Relaxed structures from a DFT study of these cases:
- N on O's site with added F near the interface of amorphous Al2O3 on amorphous InGaZnO4
- N on O's site near the interface of amorphous Al2O3 on amorphous InGaZnO4

They can include metastable forms and reference structures, such as a clean host or a free molecule. Learned potentials proposed many of the starting structures, and made any amorphous part.

A periodic cell (Al52FGa20In20NO157Zn20), relaxed in r2SCAN:
271
Lattice="11 0 0 0 11 0 0 0 25.6374" pbc="T T T"
O 7.578 9.477 0.219
O 0.291 9.913 0.227
Ga 8.303 3.75 0.311
In 2.571 3.942 0.49
Zn 6.965 0.258 0.667
Zn 3.566 0.54 0.682
O 5.717 7.176 0.657
In 9.419 9.081 1.04
Ga 5.694 5.288 1.076
O 8.976 5.32 1.103
In 3.584 7.5 1.057
O 1.397 7.714 1.139
O 5.847 3.225 1.168
In 10.96 6.136 1.194
O 3.84 5.378 1.307
O 3.106 2.205 1.639
O 9.092 2.651 1.596
Zn 10.992 2.886 1.635
O 3.36 9.793 1.562
O 0.423 0.965 1.73
Zn 1.482 9.645 1.825
O 0.946 4.45 2.186
O 5.831 0.275 2.336
O 8.799 10.602 2.429
O 9.652 7.542 2.531
Ga 5.795 2.109 2.562
O 6.398 5.528 2.861
Zn 8.464 5.799 2.963
Ga 10.374 0.291 3.064
O 4.311 7.671 3.063
Ga 2.853 2.018 3.431
In 4.289 9.855 3.45
Zn 8.867 2.856 3.5
O 0.404 9.717 3.474
O 1.034 6.673 3.704
O 7.167 2.077 3.798
O 4.605 2.667 3.894
Zn 4.989 4.681 3.987
Ga 1.331 4.827 3.99
Ga 10.746 7.974 3.966
O 2.93 0.339 4.105
In 7.382 10.904 4.094
O 9.383 4.524 4.25
Zn 2.867 7.079 4.207
In 6.065 7.3 4.239
O 1.623 2.961 4.362
O 6.032 9.365 4.444
O 10.102 1.446 4.465
O 3.202 5.156 4.582
O 7.961 6.858 4.955
O 2.943 8.809 5.05
Zn 1.624 10.206 4.993
O 8.766 10.006 5.419
Ga 5.735 2.397 5.496
O 6.193 4.206 5.521
Zn 0.159 2.905 5.702
O 10.67 8.1 5.771
O 6.656 0.891 5.928
O 0.864 4.856 5.91
In 8.296 4.957 5.945
O 5.099 6.772 6.059
In 9.77 0.486 6.424
In 2.817 4.037 6.431
O 4.171 2.316 6.594
In 8.681 8.194 6.562
Zn 0.281 6.482 6.718
O 0.821 10.72 6.672
In 3.913 8.272 6.807
Zn 2.726 0.903 7.126
O 9.784 2.532 7.057
O 1.535 2.497 7.2
O 4.191 10.392 7.188
Zn 5.691 5.351 7.322
O 9.401 6.259 7.369
O 1.761 7.603 7.52
In 6.398 10.771 7.62
O 7.058 8.76 7.746
O 7.462 4.359 7.771
Ga 0.83 9.229 7.805
O 8.485 0.344 8.115
O 4.07 4.471 8.078
In 8.116 2.484 8.491
O 6.117 1.794 8.64
Ga 4.448 2.622 8.558
O 10.148 8.992 8.585
In 0.298 2.887 8.876
O 4.23 8.251 8.87
Zn 8.555 5.45 9.016
O 3.36 1.107 9.118
Ga 3.891 10.178 9.065
O 6.015 6.06 9.231
O 2.004 9.738 9.163
Zn 2.333 7.453 9.432
O 9.457 3.72 9.636
In 6.285 8.106 9.593
O 0.114 0.995 9.713
O 5.699 10.291 9.742
In 9.444 10.863 9.935
O 1.743 3.867 9.978
Ga 10.03 7.85 10.097
Ga 4.746 5.175 10.207
O 8.361 7.016 10.212
O 0.547 6.883 10.31
Zn 1.795 0.26 10.399
O 4.59 3.328 10.378
Zn 6.155 1.134 10.541
O 8.107 1.4 10.567
O 3.276 6.265 10.671
F 3.178 8.677 11.123
Ga 2.92 3.008 11.182
O 9.795 9.314 11.272
In 1.23 5.304 11.535
In 9.167 2.782 11.71
O 2.205 1.485 11.83
N 2.995 10.047 11.845
Zn 7.582 6.238 11.947
O 5.511 5.781 11.977
Ga 4.285 7.201 12.023
O 5.702 8.48 12.01
O 5.31 1.214 12.234
O 10.942 3.683 12.157
O 8.159 4.5 12.41
O 2.855 4.265 12.513
Zn 4.883 10.352 12.467
O 10.139 1.127 12.825
Ga 0.948 1.368 13.137
Ga 9.751 8.925 13.072
O 8.227 7.77 13.155
O 0.513 8.305 13.43
Ga 2.177 9.257 13.411
Zn 4.371 4.737 13.47
O 3.263 7.547 13.46
O 0.587 5.622 13.602
Ga 5.992 1.993 13.706
Ga 6.621 8.452 13.745
O 7.835 2.191 13.822
Al 10.972 4.029 13.895
O 5.906 3.795 14.038
Al 7.766 4.071 14.078
O 6.215 10.213 14.075
O 1.385 10.854 14.084
O 0.999 2.697 14.377
Al 0.632 6.984 14.623
O 9.435 9.911 14.564
In 9.33 1.033 14.82
O 9.472 3.925 14.856
O 7.438 5.608 15.029
O 5.715 7.651 15.233
O 3.045 9.285 15.154
O 4.128 5.739 15.284
Al 3.633 7.564 15.306
O 5.324 1.459 15.398
O 10.186 7.232 15.578
O 1.974 6.789 15.698
Al 6.182 10.937 15.692
Al 5.813 5.733 15.844
Al 1.904 10.487 15.774
O 3.078 3.445 15.855
Al 9.806 8.972 16.026
Al 1.386 2.579 16.134
Al 2.479 5.095 16.116
Al 8.632 6.487 16.05
O 7.833 0.28 16.246
O 2.247 1.066 16.359
O 10.523 1.905 16.427
Al 4.592 2.772 16.432
O 0.696 4.308 16.412
O 8.185 8.243 16.379
O 0.397 9.696 16.44
Al 9.828 3.601 16.685
O 5.725 4.134 16.779
O 5.512 9.773 16.815
Al 6.508 8.247 16.952
O 8.05 2.802 17.209
O 8.891 5.152 17.205
O 3.939 7.701 17.286
O 6.618 6.426 17.378
Al 7.265 4.309 17.63
O 2.682 10.187 17.706
Al 7.898 1.156 17.785
O 2.592 5.266 17.881
Al 4.16 9.345 17.855
O 4.288 1.961 17.957
O 1.514 2.581 18.14
Al 2.617 1.092 18.193
Al 0.933 9.595 18.151
Al 2.746 6.921 18.367
O 10.251 3.503 18.533
Al 1.117 4.363 18.497
O 1.363 7.959 18.585
O 6.479 0.548 18.657
Al 10.875 1.824 18.75
O 6.748 8.526 18.73
O 10.176 9.1 18.656
O 9.316 0.833 18.783
O 0.845 0.224 18.892
O 0.075 5.77 18.856
Al 9.438 5.048 19.237
Al 7.189 6.804 19.154
O 7.445 4.737 19.336
Al 10.67 7.44 19.306
O 8.917 6.833 19.373
Al 5.113 1.522 19.492
O 4.541 9.363 19.636
Al 9.466 10.329 19.703
Al 6.374 9.988 19.804
O 3.333 0.893 19.913
O 3.462 6.784 19.974
O 1.834 4.3 20.309
O 5.943 6.401 20.358
O 0.42 1.926 20.526
O 5.987 2.806 20.467
O 7.975 10.208 20.541
Al 0.957 0.209 20.775
Al 6.145 4.631 20.786
Al 4.847 7.78 20.758
O 5.562 0.358 20.895
O 2.046 9.762 20.863
O 9.774 4.708 20.962
Al 2.939 5.486 21.041
O 0.106 7.463 21.025
Al 3.744 10.466 20.971
O 10.419 10.397 21.139
Al 1.312 3.056 21.457
O 6.2 8.787 21.474
O 4.367 4.579 21.619
Al 6.596 1.661 21.827
Al 0.074 5.776 21.833
Al 1.661 8.174 21.787
O 3.621 8.293 22.017
O 1.85 6.299 22.174
Al 7.586 9.622 22.159
O 8.262 2.344 22.256
O 7.181 4.861 22.302
Al 8.862 4.199 22.397
O 2.691 2.469 22.484
O 1.006 0.447 22.586
O 0.476 4.015 22.652
O 3.867 10.949 22.777
Al 4.141 3.382 22.908
Al 10.602 10.237 22.913
O 6.984 0.108 23.028
O 9.051 9.077 23.018
O 5.611 2.413 23.129
O 9.792 5.934 23.109
Al 2.476 0.881 23.322
O 0.755 8.841 23.288
O 5.023 6.442 23.597
Al 4.146 7.914 23.635
Al 6.576 5.761 23.71
Al 9.282 7.457 23.774
Al 5.347 10.83 23.755
Al 8.707 1.728 23.875
O 9.992 0.534 24.212
O 9.32 3.544 24.202
O 7.58 7.161 24.198
Al 0.102 3.958 24.336
O 5.359 9.123 24.264
O 4.055 3.482 24.678
O 2.827 8.038 24.762
O 2.164 0.56 24.984
Al 5.713 2.653 25.015
Al 1.046 8.38 25.018
O 6.697 4.605 25.093
O 5.206 0.819 25.235
O 7.506 1.961 25.181
O 0.996 5.166 25.23
O 10.268 7.656 25.242
Al 6.562 8.219 25.205
O 0.592 2.591 25.339
Al 0.452 0.752 25.5

A periodic cell (Al52FGa20In20NO157Zn20, charge +1, net moment 1 μB), relaxed in r2SCAN:
271
Lattice="11 0 0 0 11 0 0 0 25.6374" pbc="T T T"
O 7.589 9.482 0.22
O 0.285 9.908 0.24
Ga 8.312 3.74 0.315
In 2.583 3.931 0.512
Zn 6.946 0.249 0.666
Zn 3.558 0.518 0.662
O 5.722 7.187 0.675
Ga 5.704 5.293 1.082
O 8.987 5.304 1.117
In 3.586 7.5 1.075
O 1.397 7.708 1.134
In 9.42 9.073 1.056
O 5.854 3.21 1.177
In 10.964 6.125 1.166
O 3.849 5.375 1.325
O 3.103 2.17 1.65
O 9.089 2.631 1.605
Zn 10.991 2.873 1.64
O 3.356 9.802 1.605
O 0.423 0.95 1.751
Zn 1.477 9.63 1.836
O 0.951 4.442 2.179
O 5.843 0.261 2.352
O 9.657 7.522 2.533
O 8.819 10.57 2.489
Ga 5.798 2.092 2.569
O 6.397 5.518 2.875
Zn 8.467 5.781 2.976
Ga 10.392 0.278 3.105
O 4.306 7.671 3.091
Ga 2.849 1.978 3.442
Zn 8.861 2.829 3.503
O 0.421 9.697 3.502
In 4.291 9.849 3.497
O 1.053 6.666 3.712
O 7.155 2.073 3.834
O 4.6 2.649 3.902
Zn 4.986 4.658 3.974
Ga 1.341 4.822 3.982
Ga 10.753 7.949 3.964
In 7.401 10.893 4.137
O 2.932 0.329 4.209
Zn 2.876 7.072 4.245
O 9.386 4.492 4.262
In 6.048 7.282 4.278
O 1.634 2.958 4.362
O 10.103 1.422 4.518
O 6.053 9.348 4.457
O 3.21 5.144 4.597
O 7.944 6.815 4.978
Zn 1.608 10.134 5.042
O 2.956 8.774 5.127
Ga 5.74 2.381 5.493
O 6.173 4.199 5.548
O 8.763 10.036 5.522
Zn 0.12 2.897 5.653
O 10.655 8.079 5.77
O 0.857 4.853 5.913
O 6.638 0.878 5.965
In 8.313 4.902 5.971
O 5.083 6.758 6.12
In 2.796 4.003 6.412
In 9.77 0.508 6.548
In 8.664 8.166 6.545
O 4.165 2.305 6.604
Zn 0.283 6.482 6.726
O 0.839 10.697 6.739
In 3.876 8.211 6.917
Zn 2.739 0.867 7.028
O 9.704 2.616 7.045
O 1.504 2.479 7.177
O 4.216 10.32 7.224
Zn 5.691 5.317 7.328
O 9.401 6.23 7.379
O 1.722 7.611 7.602
In 6.418 10.745 7.655
O 7.422 4.348 7.801
O 7.061 8.724 7.757
Ga 0.809 9.238 7.904
O 4.032 4.444 8.111
O 8.45 0.369 8.215
In 8.023 2.469 8.586
Ga 4.418 2.553 8.563
O 6.055 1.731 8.737
O 10.147 9.054 8.707
In 0.181 3.007 8.753
O 3.308 1.045 9.046
Zn 8.539 5.437 9.02
O 4.212 8.224 9.03
Ga 3.926 10.153 9.095
O 5.905 6.023 9.257
O 2.06 9.685 9.277
O 10.919 1.08 9.47
Zn 2.216 7.579 9.56
In 6.342 8.069 9.61
O 9.387 3.738 9.689
O 5.713 10.239 9.773
Zn 1.621 0.465 10.033
O 1.59 3.909 9.989
Ga 4.518 5.112 10.043
In 9.374 10.926 10.119
O 8.294 6.963 10.195
Ga 9.893 7.918 10.186
O 4.434 3.265 10.374
O 0.439 7.003 10.448
Zn 6.057 0.955 10.719
O 7.979 1.456 10.674
O 3.118 6.28 10.665
Ga 2.776 2.999 11.148
O 9.232 9.27 11.355
F 0.666 10.131 11.391
In 1.057 5.323 11.549
O 2.124 1.4 11.655
In 9.093 2.852 11.767
Ga 4.326 7.208 11.801
O 5.26 5.542 11.903
Zn 7.434 6.296 11.948
O 6.058 7.982 11.922
O 10.875 3.698 12.294
O 5.092 0.981 12.408
O 8.052 4.574 12.425
N 3.384 8.856 12.44
O 2.74 4.219 12.538
O 10.061 1.079 12.764
Ga 1.623 9.402 12.77
Ga 0.868 1.353 12.984
Ga 9.553 8.944 13.162
Zn 4.419 10.324 13.324
Zn 4.318 4.686 13.419
O 3.473 7.613 13.412
O 8.261 7.631 13.42
O 0.321 8.277 13.363
O 0.607 5.67 13.613
Ga 5.94 1.939 13.687
O 7.784 2.189 13.772
Ga 6.625 8.372 13.776
O 1.538 10.846 13.89
O 5.836 3.745 14.032
Al 0.055 4.066 14.097
Al 7.705 4.069 14.086
O 6.262 10.127 14.142
O 1.01 2.575 14.298
Al 0.62 7.052 14.624
O 9.492 9.943 14.687
In 9.32 1.064 14.808
O 9.411 3.883 14.842
O 7.392 5.571 15.069
O 3.421 9.469 15.134
O 4.107 5.78 15.19
O 5.721 7.636 15.288
Al 3.705 7.692 15.324
O 5.325 1.414 15.403
O 2.033 6.924 15.611
Al 2.053 10.476 15.585
O 10.247 7.255 15.671
Al 6.232 10.92 15.741
O 3.098 3.472 15.782
Al 5.765 5.763 15.857
O 0.695 4.348 15.998
Al 2.465 5.148 16
Al 8.657 6.512 15.971
Al 1.429 2.58 16.051
Al 9.876 8.991 16.199
O 7.854 0.362 16.254
O 2.264 1.048 16.28
O 0.591 9.658 16.301
O 10.533 1.943 16.425
Al 4.601 2.786 16.39
O 8.201 8.231 16.381
Al 9.769 3.617 16.662
O 5.699 4.158 16.766
O 5.61 9.763 16.881
Al 6.559 8.227 16.996
O 8.042 2.882 17.23
O 8.915 5.207 17.181
O 3.944 7.715 17.283
O 6.593 6.403 17.422
Al 7.247 4.419 17.61
O 2.777 10.237 17.723
Al 7.896 1.23 17.794
O 2.508 5.294 17.779
O 4.3 1.991 17.923
Al 4.215 9.353 17.854
O 1.547 2.638 18.022
Al 1.048 9.644 18.025
Al 2.654 1.107 18.126
Al 2.738 6.928 18.34
O 10.161 9.147 18.391
O 10.323 3.56 18.464
Al 10.901 1.842 18.638
Al 1.175 4.361 18.607
O 1.377 8.01 18.553
O 6.491 0.591 18.651
O 9.334 0.875 18.745
O 0.869 0.246 18.796
O 6.784 8.516 18.765
O 0.13 5.792 18.86
Al 9.466 5.089 19.199
Al 7.221 6.804 19.193
Al 10.705 7.481 19.238
O 7.479 4.791 19.335
O 8.964 6.88 19.344
Al 5.123 1.567 19.471
O 4.57 9.378 19.639
Al 9.488 10.335 19.6
Al 6.395 10.007 19.8
O 3.337 0.948 19.884
O 3.473 6.766 19.935
O 1.895 4.278 20.313
O 0.464 1.948 20.426
O 5.961 6.42 20.393
O 6.002 2.842 20.457
O 8.017 10.222 20.499
Al 0.995 0.224 20.689
Al 6.163 4.653 20.808
Al 4.86 7.802 20.752
O 2.1 9.79 20.837
O 5.571 0.394 20.874
O 9.79 4.731 20.923
Al 3.777 10.53 20.934
O 0.131 7.515 20.967
O 10.478 10.351 21.022
Al 2.964 5.503 21.054
Al 1.313 3.033 21.458
O 6.212 8.827 21.467
O 4.38 4.596 21.645
Al 6.609 1.69 21.821
Al 0.06 5.816 21.795
Al 1.687 8.204 21.763
O 3.623 8.236 22.017
O 1.823 6.302 22.14
Al 7.614 9.649 22.128
O 8.283 2.358 22.244
O 7.208 4.869 22.311
Al 8.899 4.214 22.384
O 1.001 0.488 22.505
O 2.695 2.477 22.494
O 0.44 3.992 22.627
Al 10.623 10.251 22.838
O 3.877 10.952 22.753
Al 4.146 3.389 22.925
O 6.997 0.125 23.005
O 9.079 9.093 22.971
O 5.621 2.426 23.128
O 9.79 5.966 23.065
Al 2.468 0.867 23.295
O 0.782 8.874 23.264
O 5.04 6.439 23.634
Al 4.155 7.906 23.645
Al 6.598 5.763 23.725
Al 5.359 10.829 23.735
Al 9.286 7.48 23.758
Al 8.719 1.731 23.864
O 10.013 0.534 24.171
O 9.332 3.553 24.206
O 7.594 7.175 24.201
Al 0.122 3.927 24.328
O 5.365 9.127 24.258
O 4.062 3.474 24.695
O 2.834 8.047 24.77
O 2.152 0.526 24.954
Al 5.722 2.647 25.022
Al 1.05 8.395 25.006
O 6.708 4.609 25.111
O 5.209 0.81 25.225
O 7.515 1.958 25.174
O 1.011 5.141 25.216
O 10.279 7.661 25.223
Al 6.565 8.224 25.209
O 0.596 2.567 25.348
Al 0.448 0.735 25.501

A periodic cell (Al52FGa20In20NO157Zn20, charge +1, net moment 1 μB), relaxed in r2SCAN:
271
Lattice="11 0 0 0 11 0 0 0 25.6374" pbc="T T T"
O 7.571 9.488 0.224
O 0.273 9.922 0.236
Ga 8.298 3.76 0.307
In 2.573 3.96 0.498
Zn 6.941 0.259 0.677
Zn 3.544 0.552 0.679
O 5.699 7.198 0.656
In 9.409 9.095 1.048
Ga 5.694 5.313 1.068
O 8.969 5.337 1.086
In 3.576 7.524 1.084
O 1.389 7.727 1.134
O 5.846 3.24 1.168
In 10.948 6.148 1.158
O 3.84 5.394 1.329
O 3.08 2.209 1.65
O 9.088 2.672 1.603
Zn 10.993 2.902 1.634
O 3.339 9.837 1.618
O 0.411 0.977 1.738
Zn 1.462 9.653 1.83
O 0.932 4.485 2.177
O 5.832 0.298 2.36
O 9.644 7.55 2.533
O 8.795 10.609 2.462
Ga 5.8 2.131 2.564
O 6.4 5.573 2.857
Zn 8.45 5.823 2.938
Ga 10.367 0.316 3.081
O 4.301 7.719 3.092
Ga 2.849 2.037 3.446
Zn 8.863 2.895 3.5
O 0.399 9.739 3.489
In 4.274 9.901 3.505
O 1.06 6.73 3.712
O 7.162 2.123 3.817
O 4.601 2.707 3.881
Zn 4.983 4.715 3.946
Ga 1.34 4.889 3.968
Ga 10.739 7.989 3.964
In 7.382 10.937 4.119
O 2.924 0.394 4.229
O 9.378 4.57 4.244
Zn 2.88 7.135 4.27
In 6.043 7.339 4.279
O 1.635 3.028 4.358
O 10.111 1.481 4.483
O 6.032 9.404 4.472
O 3.211 5.206 4.573
O 7.939 6.911 4.993
Zn 1.584 10.183 5.023
O 2.953 8.845 5.136
Ga 5.749 2.456 5.471
O 6.18 4.271 5.516
O 8.768 10.086 5.482
Zn 0.141 2.969 5.647
O 10.674 8.152 5.769
O 6.616 0.929 5.929
O 0.86 4.933 5.91
In 8.31 5.009 5.947
O 5.059 6.845 6.114
In 2.801 4.095 6.393
In 9.788 0.565 6.479
O 4.159 2.384 6.559
In 8.678 8.252 6.564
Zn 0.303 6.564 6.739
O 0.841 10.768 6.725
In 3.884 8.31 6.929
Zn 2.764 0.949 6.985
O 9.744 2.659 7.014
O 1.523 2.549 7.169
Zn 5.679 5.39 7.304
O 4.208 10.423 7.252
O 9.415 6.33 7.384
O 1.753 7.7 7.636
In 6.412 10.841 7.642
O 7.452 4.441 7.769
O 7.054 8.826 7.769
Ga 0.821 9.317 7.9
O 8.458 0.437 8.14
O 4.029 4.535 8.078
In 8.112 2.575 8.495
Ga 4.404 2.702 8.503
O 6.087 1.91 8.596
O 10.134 9.078 8.653
In 0.236 3.09 8.76
Zn 8.537 5.539 9.007
O 4.209 8.378 9.047
O 3.339 1.178 9.052
Ga 3.929 10.292 9.134
O 5.952 6.116 9.208
O 1.987 9.825 9.311
O 10.909 1.161 9.506
O 9.444 3.847 9.642
Zn 2.264 7.634 9.605
In 6.31 8.139 9.594
O 5.755 10.423 9.831
Zn 1.633 0.608 10.007
O 1.675 3.926 9.989
In 9.351 10.947 10.009
Ga 9.983 7.923 10.149
Ga 4.666 5.224 10.157
O 8.307 7.087 10.219
O 4.535 3.356 10.371
O 0.496 6.964 10.424
Zn 6.075 1.458 10.509
O 8.049 1.542 10.567
O 3.211 6.315 10.673
Ga 2.845 3.034 11.178
O 9.715 9.376 11.327
F 3.52 10.219 11.438
In 1.148 5.314 11.602
O 2.126 1.43 11.652
In 9.2 2.842 11.715
N 2.89 8.948 11.678
O 5.459 5.839 11.934
Zn 7.533 6.237 11.93
Ga 4.246 7.303 11.936
O 5.771 8.475 12.002
O 5.305 1.231 12.236
Zn 5.62 10.383 12.223
O 10.972 3.637 12.268
O 8.134 4.517 12.401
O 2.809 4.247 12.535
O 10.095 1.038 12.739
Ga 0.916 1.258 13.012
Ga 9.712 8.935 13.126
O 8.242 7.725 13.179
Zn 4.361 4.815 13.405
Ga 2.087 9.039 13.442
O 3.273 7.359 13.469
O 0.416 8.209 13.513
O 0.526 5.598 13.646
Ga 5.953 2.04 13.722
O 7.796 2.175 13.785
Ga 6.667 8.362 13.842
O 1.504 10.748 13.918
O 5.886 3.843 14.04
Al 0.063 3.964 14.07
Al 7.777 4.06 14.067
O 6.382 10.159 14.082
O 0.984 2.477 14.34
O 9.469 9.92 14.627
Al 0.541 6.907 14.736
In 9.321 1.05 14.792
O 9.439 3.784 14.855
O 7.465 5.586 15.034
O 3.056 9.195 15.102
O 5.683 7.584 15.238
O 4.117 5.679 15.311
Al 3.641 7.491 15.337
O 5.332 1.425 15.383
O 1.968 6.754 15.709
O 10.16 7.213 15.749
Al 1.944 10.449 15.676
Al 6.22 10.913 15.684
O 3.081 3.387 15.826
Al 5.819 5.644 15.813
Al 1.408 2.511 16.086
O 0.675 4.26 16.064
Al 2.455 5.032 16.076
Al 8.567 6.492 16.143
Al 9.799 8.984 16.127
O 7.848 0.289 16.249
O 2.269 1.004 16.318
O 8.12 8.273 16.331
Al 4.59 2.731 16.425
O 0.457 9.678 16.374
O 10.538 1.861 16.478
Al 9.806 3.552 16.675
O 5.734 4.083 16.787
O 5.502 9.743 16.779
Al 6.47 8.21 16.95
O 8.902 5.102 17.215
O 8.062 2.775 17.251
O 6.672 6.382 17.345
O 3.953 7.655 17.294
Al 7.266 4.275 17.65
O 2.719 10.155 17.687
Al 7.894 1.126 17.8
O 2.518 5.209 17.847
O 4.293 1.922 17.944
Al 4.179 9.307 17.862
O 1.538 2.58 18.064
Al 0.977 9.583 18.082
Al 2.63 1.052 18.162
Al 2.724 6.869 18.345
O 10.314 3.501 18.5
O 10.158 9.09 18.523
Al 1.154 4.301 18.644
O 1.361 7.944 18.551
O 6.471 0.51 18.652
Al 10.881 1.783 18.652
O 6.714 8.483 18.72
O 0.867 0.203 18.833
O 9.32 0.806 18.776
O 0.111 5.74 18.877
Al 9.452 5.036 19.207
Al 7.19 6.771 19.156
O 7.447 4.735 19.345
O 8.931 6.828 19.3
Al 10.685 7.428 19.259
Al 5.11 1.5 19.488
O 4.537 9.34 19.64
Al 9.469 10.287 19.661
Al 6.368 9.956 19.807
O 3.326 0.879 19.901
O 3.445 6.74 19.954
O 1.87 4.245 20.346
O 5.932 6.381 20.352
O 0.443 1.915 20.451
O 5.981 2.793 20.46
O 7.985 10.155 20.515
Al 0.968 0.199 20.724
Al 6.138 4.616 20.798
Al 4.834 7.758 20.753
O 2.053 9.752 20.847
O 5.56 0.343 20.89
O 9.759 4.714 20.94
O 0.094 7.476 20.989
Al 3.744 10.459 20.964
Al 2.939 5.474 21.069
O 10.441 10.359 21.083
Al 1.29 3.001 21.481
O 6.192 8.771 21.465
O 4.368 4.57 21.64
Al 6.593 1.655 21.828
Al 0.045 5.786 21.812
Al 1.649 8.173 21.772
O 3.605 8.255 22.012
Al 7.581 9.611 22.149
O 1.814 6.287 22.159
O 8.259 2.343 22.253
O 7.18 4.857 22.303
Al 8.864 4.197 22.391
O 0.993 0.468 22.538
O 2.682 2.46 22.507
O 0.428 3.984 22.635
O 3.858 10.934 22.77
Al 4.134 3.37 22.924
Al 10.6 10.242 22.876
O 6.98 0.103 23.013
O 9.055 9.082 22.999
O 5.602 2.396 23.132
O 9.778 5.944 23.091
Al 2.461 0.858 23.313
O 0.757 8.855 23.275
O 5.019 6.446 23.6
Al 4.142 7.919 23.639
Al 6.574 5.768 23.708
Al 9.275 7.465 23.768
Al 5.342 10.838 23.751
Al 8.703 1.73 23.875
O 9.995 0.537 24.191
O 9.311 3.548 24.206
O 7.575 7.173 24.194
Al 0.098 3.946 24.331
O 5.358 9.132 24.253
O 4.056 3.486 24.69
O 2.829 8.063 24.774
O 2.143 0.54 24.974
Al 5.711 2.654 25.022
Al 1.043 8.401 25.012
O 6.693 4.618 25.094
O 5.194 0.819 25.24
O 7.5 1.961 25.183
O 0.998 5.161 25.211
O 10.265 7.669 25.233
Al 6.557 8.231 25.203
O 0.585 2.587 25.342
Al 0.437 0.755 25.502
